Relaxed surfaces of TaVO4 (I41md)

Miller indices refer to the conventional cell with roughly a = 6.6 Å, c = 6.1 Å. A slab's termination, or an adsorbate's site, needn't be the most stable one. Unless it was free, the lattice is the bulk crystal's, which may come from another functional.

A (100) slab (32 O, 8 Ta and 8 V atoms, net moment 16 μB), relaxed in r2SCAN+rVV10:
48
Lattice="6.0447 0 0 0 6.5972 0 0 0 27.4663" pbc="T T F"
O 1.422 0 7.392
O 4.432 0 7.442
Ta 5.97 0 8.459
V 2.901 0 8.573
O 2.886 2.047 8.612
O 6.008 2.041 8.645
O 2.886 4.55 8.612
O 6.008 4.556 8.645
Ta 1.474 3.299 9.017
V 4.418 3.299 8.966
O 1.457 0 9.976
O 4.462 0 9.994
O 4.423 3.299 10.819
O 1.488 3.299 10.856
V 1.438 0 11.861
Ta 4.526 0 11.893
O 5.939 1.332 12.03
O 5.939 5.265 12.03
O 2.998 1.324 12.053
O 2.998 5.273 12.053
V 5.967 3.299 12.162
Ta 3.049 3.299 12.315
O 1.475 3.299 13.449
O 4.46 3.299 13.535
O 1.438 0 13.931
O 4.498 0 14.018
Ta 0.027 0 15.151
V 2.945 0 15.305
O 2.916 1.967 15.436
O 6.021 1.975 15.413
O 2.916 4.631 15.436
O 6.021 4.623 15.413
Ta 1.504 3.299 15.573
V 4.461 3.299 15.605
O 1.4 0 16.647
O 4.51 0 16.61
O 1.439 3.299 17.472
O 4.479 3.299 17.491
Ta 4.496 0 18.449
V 1.395 0 18.5
O 2.985 1.258 18.821
O 2.985 5.34 18.821
O 5.909 1.251 18.854
V 5.923 3.299 18.894
O 5.909 5.346 18.854
Ta 2.948 3.299 19.007
O 1.41 3.299 20.024
O 4.444 3.299 20.075
